Relaxed structures: Fm-3m HoS(100) on P42/mnm TaO2(110)

4 cells of HoS(100) on 3 of TaO2(110), with [01-1] along [1-11]; the film is strained by +4.7% and −3.9% in the plane and +0.2% along its normal. The learned potential PET-MAD placed the film on the substrate, for up to three pairs of terminations. DFT then relaxed up to 6 Å on each side of the interface, with the rest of the substrate held and the rest of the film rigid, and the same atoms of each slab alone.

The interface (20 Ho, 48 O, 20 S and 24 Ta atoms), relaxed in r2SCAN+rVV10:
112
Lattice="2.8534 6.9976 0 -8.5602 0 0 0 0 40.32" pbc="T T F"
O -8.555 0.004 6.98
O -5.702 0.004 6.98
O -2.848 0.004 6.98
O -7.127 2.078 8.112
O -4.274 2.078 8.112
O -1.42 2.078 8.112
O -4.274 4.9 8.094
O -1.421 4.9 8.094
O 1.432 4.9 8.094
Ta -4.274 6.985 8.233
Ta -1.421 6.985 8.233
Ta 1.433 6.985 8.233
Ta -5.696 3.491 8.552
Ta -2.842 3.491 8.552
Ta 0.011 3.491 8.552
O -5.704 6.989 9.722
O -2.851 6.989 9.722
O 0.003 6.989 9.722
O -5.707 3.501 10.399
O -2.854 3.501 10.399
O -0.001 3.501 10.399
O -7.137 1.504 11.801
O -4.284 1.504 11.801
O -1.43 1.504 11.801
O -4.281 5.492 11.805
O -1.427 5.492 11.805
O 1.426 5.492 11.805
Ta -7.132 3.498 11.942
Ta -4.278 3.498 11.942
Ta -1.425 3.498 11.942
Ta -2.854 6.996 11.861
Ta 0 6.996 11.861
Ta 2.853 6.996 11.861
O -5.707 3.499 13.39
O -2.853 3.499 13.39
O 0 3.499 13.39
O -5.707 0 13.887
O -2.853 0 13.887
O 0 0 13.887
O -7.123 1.879 15.306
O -1.415 2.027 15.333
O -4.238 2.091 15.331
O -1.428 5.03 15.297
O 1.46 5.089 15.301
Ta -1.569 0.024 15.386
Ta -5.863 3.477 15.428
Ta -2.73 3.531 15.394
Ta 0.11 3.505 15.421
O -4.263 4.883 15.359
Ta -4.146 6.922 15.379
Ta -4.281 0.074 15.469
O -5.703 6.981 16.659
O -2.838 0.072 17.009
O -2.87 6.935 17.006
O -5.42 3.342 17.351
O -2.87 3.499 17.359
O -0.314 3.686 17.355
Ta 1.413 3.501 18.307
O -7.203 1.568 18.486
O 1.479 5.436 18.492
Ta -0.006 0.004 18.705
O -1.436 1.596 18.88
Ta -4.178 3.413 18.896
Ta -1.544 3.587 18.903
O -4.28 5.408 18.884
Ta -5.971 0.058 19.036
Ta 0.252 6.943 19.043
O -4.181 1.35 19.334
O -1.54 5.653 19.346
O -5.896 3.419 19.932
O 0.17 3.584 19.939
O -2.865 3.501 20.525
Ho 1.423 3.505 21.678
S -5.996 0.745 21.837
S 0.275 6.272 21.836
Ho -3.575 1.925 21.868
Ho -2.145 5.089 21.852
Ho -0.007 0.009 21.992
S -0.965 2.487 22.323
S -4.753 4.531 22.321
S -3.583 1.741 24.713
S 1.421 3.508 24.725
S -2.136 5.274 24.709
S -0.006 0.008 24.781
Ho -6.065 0.855 24.754
Ho 0.345 6.162 24.754
Ho -1.121 2.674 24.894
Ho -4.597 4.338 24.893
Ho -0.007 0.009 27.524
S -6.07 0.884 27.524
Ho -3.573 1.758 27.524
S -1.077 2.633 27.524
Ho 1.42 3.507 27.524
S -4.643 4.382 27.524
Ho -2.147 5.257 27.524
S 0.35 6.132 27.524
S -0.008 0.01 30.237
S -3.575 1.759 30.237
S 1.419 3.509 30.237
S -2.148 5.258 30.237
Ho -6.071 0.884 30.312
Ho -1.078 2.633 30.312
Ho -4.644 4.382 30.312
Ho 0.349 6.132 30.312
Ho -0.008 0.01 32.868
Ho -3.574 1.759 32.868
Ho 1.419 3.509 32.868
Ho -2.148 5.258 32.868
S -6.071 0.885 33.188
S -1.078 2.635 33.188
S -4.644 4.384 33.188
S 0.349 6.133 33.188

The strained slab of Fm-3m HoS(100) alone (20 Ho and 20 S atoms), relaxed in r2SCAN+rVV10:
40
Lattice="2.8534 6.9976 0 -8.5602 0 0 0 0 25.6" pbc="T T F"
S -6.071 0.88 7.177
S -1.077 2.629 7.177
S -4.644 4.379 7.177
S 0.349 6.128 7.177
Ho -0.007 0.005 7.538
Ho -3.574 1.755 7.538
Ho 1.419 3.504 7.538
Ho -2.147 5.253 7.538
Ho -6.07 0.879 10.01
Ho -1.077 2.628 10.01
Ho -4.644 4.378 10.01
Ho 0.35 6.127 10.01
S -0.007 0.004 10.13
S -3.573 1.754 10.13
S 1.42 3.503 10.13
S -2.147 5.252 10.13
Ho -0.006 0.004 12.802
S -6.07 0.879 12.802
Ho -3.573 1.753 12.802
S -1.077 2.628 12.802
Ho 1.42 3.502 12.802
S -4.643 4.377 12.802
Ho -2.146 5.252 12.802
S 0.35 6.127 12.802
S -0.008 0.005 15.515
S -3.574 1.754 15.515
S 1.419 3.504 15.515
S -2.148 5.253 15.515
Ho -6.071 0.879 15.59
Ho -1.077 2.628 15.59
Ho -4.644 4.377 15.59
Ho 0.349 6.127 15.59
Ho -0.007 0.005 18.146
Ho -3.574 1.754 18.146
Ho 1.419 3.504 18.146
Ho -2.147 5.253 18.146
S -6.071 0.88 18.466
S -1.077 2.63 18.466
S -4.644 4.379 18.466
S 0.349 6.129 18.466
